Relaxed point defects in SnMg4Ge11Se24 (P312)

Each is one defect in a periodic cell, named by the atoms that it adds and removes. Nearby atoms may have rearranged, and its site needn't be the most stable one. Unless it was free, the lattice is the bulk crystal's, which may come from another functional.

Se in place of one Ge atom (Ge32Mg12Se73Sn3, charge +1, atomic moments summing to 0.6 μB), loosely relaxed in r2SCAN+rVV10:
120
Lattice="9.7212 5.6125 0 0 11.2251 0 0 0 26.551" pbc="T T T"
Ge 3.221 1.88 1.183
Ge 6.469 7.507 1.158
Ge 9.704 13.118 1.168
Se 8.743 7.452 1.75
Se 8.567 11.136 1.746
Se 2.094 3.863 1.767
Se 5.328 5.534 1.751
Se 2.26 7.469 1.762
Se 5.336 9.472 1.775
Se 2.081 11.129 1.777
Se 5.502 13.061 1.763
Se 8.572 15.087 1.771
Se 1.054 2.143 4.889
Se 4.477 3.764 4.907
Se 0.93 5.814 4.855
Se 7.524 13.259 4.933
Se 7.379 5.534 4.971
Se 4.187 7.812 4.991
Se 7.743 9.256 4.963
Se 4.158 11.114 4.999
Ge 3.237 5.72 5.467
Se 1.072 9.608 5.494
Ge 6.463 11.221 5.465
Ge 9.529 5.961 5.821
Ge 0.113 4.058 6.336
Mg 3.241 1.942 6.504
Mg 6.34 7.427 6.596
Ge 6.411 3.747 6.656
Mg 9.63 13.161 6.817
Ge 3.282 9.42 6.903
Ge 3.191 5.686 7.846
Ge 6.49 11.183 7.846
Se 8.989 7.022 7.916
Se 1.917 3.714 8.208
Se 8.808 10.964 8.329
Se 5.259 13.167 8.324
Se 5.484 5.5 8.378
Se 5.388 9.177 8.417
Se 8.219 14.729 8.417
Se 2.112 7.695 8.47
Se 2.636 11.32 8.512
Se 0.326 10.845 9.196
Se 0.956 1.793 11.634
Se 4.319 3.865 11.593
Se 1.285 5.461 11.591
Se 7.749 5.491 11.642
Se 4.21 7.355 11.61
Se 1.13 9.432 11.649
Se 7.577 9.481 11.609
Se 4.537 11.095 11.629
Se 7.433 12.961 11.571
Ge 0.006 7.382 12.09
Ge 6.504 7.446 12.136
Ge 3.27 13.038 12.12
Mg 0.02 3.724 13.35
Ge 3.264 5.561 13.309
Ge 0.003 11.211 13.343
Ge 6.496 11.185 13.323
Mg 6.493 14.899 13.315
Mg 3.337 9.295 13.358
Ge 6.504 7.437 14.504
Ge 0.035 7.453 14.464
Ge 3.259 13.049 14.492
Se 2.198 3.861 15.017
Se 5.261 5.492 15.005
Se 2.338 7.306 14.991
Se 8.815 7.322 15.013
Se 5.453 9.476 15.043
Se 2.022 11.097 14.995
Se 8.503 11.138 15.009
Se 5.568 12.924 15.008
Se 8.664 15.09 14.988
Se 1.057 2.063 18.171
Se 4.492 3.671 18.174
Se 0.924 5.544 18.169
Se 7.403 5.545 18.167
Se 4.294 7.675 18.17
Se 1.252 9.285 18.171
Se 7.735 9.286 18.174
Se 4.162 11.158 18.169
Se 7.533 13.288 18.172
Ge 3.231 5.618 18.672
Ge 9.71 5.618 18.667
Ge 6.469 11.23 18.673
Mg 3.24 1.878 19.868
Ge 6.463 3.754 19.868
Mg 6.478 7.491 19.865
Ge 3.223 9.364 19.867
Ge 9.705 9.366 19.869
Mg 9.719 13.103 19.865
Ge 3.232 5.63 21.047
Ge 9.709 5.633 21.041
Ge 6.473 11.242 21.047
Se 2.302 11.111 21.548
Se 8.473 14.905 21.549
Se 1.992 3.678 21.552
Se 5.545 5.501 21.552
Se 2.146 7.665 21.557
Se 8.626 7.666 21.557
Se 5.233 9.29 21.551
Se 8.787 11.114 21.553
Se 5.388 13.276 21.559
Se 0.945 1.884 24.766
Se 4.359 3.857 24.787
Se 1.163 5.536 24.772
Se 7.644 5.538 24.766
Se 4.191 7.503 24.766
Se 1.118 9.47 24.779
Se 7.601 9.477 24.769
Se 4.395 11.156 24.778
Se 7.427 13.11 24.764
Ge 6.472 7.492 25.343
Ge 3.217 1.879 25.365
Ge 9.705 13.1 25.35
Mg 6.483 3.75 26.543
Sn 3.236 5.63 26.533
Sn 9.715 5.617 26.537
Mg 3.238 9.369 26.545
Mg 9.716 9.361 26.534
Sn 6.472 11.233 26.532

Sn in place of one Mg atom (Ge77Mg27Se168Sn8, charge +2), relaxed in r2SCAN+rVV10:
280
Lattice="12.9616 11.2251 0 -3.2404 16.8376 0 0 0 26.551" pbc="T T T"
Mg 3.243 9.354 0.003
Mg 9.723 9.354 0.002
Mg 6.483 14.966 0.002
Mg 9.724 20.579 -0.002
Ge -0.002 7.481 1.182
Ge 6.481 7.482 1.188
Ge 3.239 13.096 1.189
Ge 9.722 13.093 1.189
Ge -0.001 18.708 1.174
Ge 6.481 18.708 1.184
Ge 9.722 24.318 1.179
Se 2.115 3.851 1.768
Se 5.33 5.512 1.772
Se 2.279 7.462 1.77
Se -1.123 9.464 1.772
Se 5.357 9.464 1.776
Se 2.088 11.131 1.779
Se 8.571 11.128 1.778
Se -0.96 13.079 1.766
Se 5.52 13.08 1.771
Se 12.007 13.081 1.768
Se 2.112 15.082 1.773
Se 8.6 15.078 1.776
Se -1.148 16.742 1.769
Se 5.327 16.745 1.776
Se 11.811 16.74 1.772
Se 2.279 18.695 1.763
Se 8.761 18.691 1.768
Se 5.356 20.691 1.771
Se 8.571 22.355 1.773
Se 5.522 24.302 1.772
Se 8.602 26.302 1.774
Se 1.065 2.033 4.975
Se 0.904 5.511 4.988
Se 4.307 7.65 4.972
Se 1.243 9.274 4.985
Se 7.72 9.279 4.976
Se 4.17 11.121 4.978
Se 10.66 11.129 4.978
Se 1.081 13.256 4.988
Se 7.544 13.275 4.975
Se -1.99 14.866 4.99
Se 4.471 14.891 4.975
Se 10.937 14.882 4.985
Se 0.945 16.74 4.974
Se 7.408 16.732 4.987
Se 4.321 18.904 4.986
Se 10.791 18.893 4.982
Se 1.229 20.509 4.972
Se 7.725 20.493 4.981
Se 10.642 22.346 4.985
Se 4.177 22.371 4.981
Se 7.544 24.502 4.985
Ge 3.209 5.634 5.498
Ge -0.015 11.209 5.502
Ge 6.479 11.226 5.494
Ge 3.275 16.848 5.499
Ge 9.715 16.855 5.501
Ge 6.499 22.444 5.498
Ge 9.716 28.024 5.503
Ge -0.111 3.804 6.685
Mg -0.006 7.507 6.682
Mg 6.488 7.511 6.682
Ge 3.244 9.37 6.68
Ge 9.7 9.352 6.681
Mg 3.262 13.073 6.685
Mg 9.694 13.088 6.684
Ge -0.005 14.837 6.692
Ge 6.491 14.953 6.683
Sn 0.006 18.704 6.684
Mg 6.508 18.699 6.681
Ge 3.351 20.643 6.677
Ge 9.718 20.579 6.684
Mg 9.702 24.3 6.682
Ge 3.271 5.631 7.873
Ge 0.014 11.205 7.88
Ge 6.482 11.224 7.871
Ge 12.924 11.236 7.879
Ge 3.247 16.795 7.875
Ge 9.704 16.828 7.88
Ge 6.482 22.467 7.877
Se 2.013 3.668 8.397
Se -0.932 5.53 8.384
Se 5.579 5.508 8.374
Se 2.175 7.652 8.386
Se 8.65 7.672 8.39
Se -1.241 9.273 8.395
Se 5.241 9.273 8.381
Se 2.323 11.116 8.387
Se 8.797 11.121 8.375
Se -1.085 13.255 8.389
Se 5.414 13.277 8.379
Se 11.88 13.297 8.381
Se 1.99 14.862 8.387
Se 8.476 14.878 8.397
Se -0.942 16.737 8.394
Se 5.549 16.737 8.384
Se 2.177 18.868 8.397
Se 8.655 18.885 8.389
Se 5.26 20.493 8.388
Se 8.791 22.344 8.385
Se 8.486 26.115 8.394
Se 0.937 1.771 11.582
Se 4.309 3.913 11.58
Se 1.243 5.532 11.575
Se 4.181 7.374 11.575
Se 1.065 9.528 11.574
Se 7.544 9.531 11.576
Se -1.998 11.153 11.573
Se 4.482 11.153 11.576
Se 10.964 11.156 11.575
Se 0.934 12.991 11.579
Se 7.417 12.991 11.578
Se -2.171 15.145 11.575
Se 4.298 15.142 11.575
Se 10.785 15.142 11.578
Se 1.236 16.763 11.583
Se 7.72 16.764 11.575
Se 4.172 18.607 11.576
Se 10.658 18.601 11.574
Se 7.543 20.756 11.572
Se 4.482 22.376 11.577
Se 7.418 24.218 11.574
Ge 0.003 7.48 12.086
Ge 6.485 7.483 12.095
Ge 3.239 13.093 12.095
Ge 9.722 13.097 12.096
Ge 0.001 18.709 12.103
Ge 6.48 18.708 12.088
Ge 9.723 24.322 12.086
Mg 0 3.742 13.284
Ge 3.249 5.614 13.29
Mg 3.243 9.355 13.276
Mg 9.723 9.353 13.277
Ge -0.001 11.222 13.288
Ge 6.48 11.227 13.287
Ge 12.957 11.231 13.288
Mg 0.003 14.964 13.285
Mg 6.484 14.966 13.277
Ge 3.237 16.831 13.29
Ge 9.72 16.839 13.287
Mg 3.245 20.581 13.284
Mg 9.723 20.579 13.275
Ge 6.481 22.451 13.286
Ge 0.003 7.477 14.457
Ge 6.484 7.483 14.465
Ge 3.24 13.093 14.465
Ge 9.721 13.093 14.466
Ge 0.001 18.707 14.472
Ge 6.478 18.707 14.458
Ge 9.725 24.321 14.458
Se 2.18 3.922 14.976
Se 5.246 5.537 14.982
Se 2.312 7.379 14.966
Se -1.063 9.526 14.97
Se 5.418 9.531 14.975
Se 2.002 11.148 14.98
Se 8.483 11.148 14.98
Se -0.93 12.989 14.972
Se 5.55 12.993 14.971
Se 12.031 12.993 14.974
Se 2.176 15.143 14.978
Se 8.658 15.144 14.975
Se -1.242 16.763 14.98
Se 5.241 16.762 14.976
Se 11.723 16.763 14.98
Se 2.312 18.602 14.972
Se 8.788 18.606 14.966
Se 5.42 20.757 14.975
Se 8.486 22.377 14.974
Se 5.553 24.218 14.97
Se 8.659 26.37 14.971
Se 1.071 2.052 18.174
Se 0.926 5.514 18.176
Se 4.309 7.664 18.176
Se 1.238 9.273 18.176
Se 7.719 9.274 18.176
Se 4.166 11.127 18.177
Se 10.646 11.127 18.176
Se 1.069 13.276 18.175
Se 7.551 13.278 18.175
Se -2.004 14.884 18.174
Se 4.479 14.885 18.175
Se 10.96 14.885 18.175
Se 0.924 16.739 18.175
Se 7.408 16.74 18.176
Se 4.309 18.887 18.175
Se 10.791 18.891 18.175
Se 1.238 20.496 18.175
Se 7.717 20.5 18.175
Se 4.165 22.352 18.176
Se 10.645 22.352 18.176
Se 7.55 24.504 18.175
Ge 3.239 5.612 18.679
Ge -0.004 11.226 18.678
Ge 6.48 11.227 18.679
Ge 12.96 11.226 18.676
Ge 3.237 16.836 18.679
Ge 9.722 16.839 18.678
Ge 6.478 22.454 18.679
Ge -0.002 3.742 19.868
Mg 0 7.485 19.871
Mg 6.481 7.485 19.872
Ge 3.238 9.356 19.871
Ge 9.718 9.357 19.871
Mg 3.241 13.096 19.871
Mg 9.721 13.097 19.871
Ge -0.004 14.967 19.868
Ge 6.478 14.97 19.87
Mg 0 18.709 19.871
Mg 6.481 18.71 19.87
Ge 3.238 20.579 19.869
Ge 9.716 20.581 19.869
Mg 9.72 24.322 19.871
Ge 3.24 5.61 21.054
Ge -0.003 11.223 21.053
Ge 6.48 11.226 21.054
Ge 12.96 11.223 21.05
Ge 3.238 16.835 21.053
Ge 9.721 16.837 21.053
Ge 6.479 22.45 21.053
Se 2.002 3.662 21.567
Se -0.927 5.511 21.557
Se 5.554 5.511 21.558
Se 2.172 7.662 21.562
Se 8.651 7.663 21.562
Se -1.24 9.275 21.567
Se 5.243 9.276 21.568
Se 2.311 11.125 21.558
Se 8.793 11.126 21.559
Se -1.071 13.275 21.562
Se 5.411 13.276 21.563
Se 11.892 13.274 21.561
Se 2.001 14.887 21.567
Se 8.483 14.889 21.567
Se -0.928 16.736 21.557
Se 5.552 16.738 21.558
Se 2.171 18.886 21.562
Se 8.651 18.887 21.561
Se 5.243 20.5 21.566
Se 8.792 22.35 21.559
Se 8.483 26.113 21.567
Se 0.958 1.856 24.78
Se 4.371 3.853 24.779
Se 1.149 5.516 24.778
Se 4.2 7.472 24.784
Se 1.133 9.462 24.782
Se 7.611 9.462 24.786
Se -2.09 11.127 24.779
Se 4.388 11.13 24.787
Se 10.87 11.127 24.785
Se 0.959 13.082 24.781
Se 7.442 13.083 24.787
Se -2.109 15.076 24.777
Se 4.372 15.076 24.784
Se 10.852 15.075 24.781
Se 1.152 16.74 24.78
Se 7.629 16.739 24.783
Se 4.201 18.696 24.778
Se 10.68 18.695 24.78
Se 7.612 20.688 24.78
Se 4.391 22.354 24.781
Se 7.44 24.31 24.782
Ge 0 7.483 25.364
Ge 6.481 7.481 25.369
Ge 3.239 13.098 25.37
Ge 9.724 13.095 25.37
Ge 0.001 18.709 25.357
Ge 6.482 18.709 25.366
Ge 9.723 24.321 25.361
Mg 0.002 3.744 26.545
Sn 3.237 5.614 26.538
Sn 0 11.223 26.541
Sn 6.481 11.225 26.544
Mg 0.001 14.964 26.545
Sn -3.239 16.833 26.539
Sn 3.243 16.841 26.538
Sn 9.72 16.838 26.54
Mg 3.246 20.578 26.545
Sn 6.484 22.451 26.54
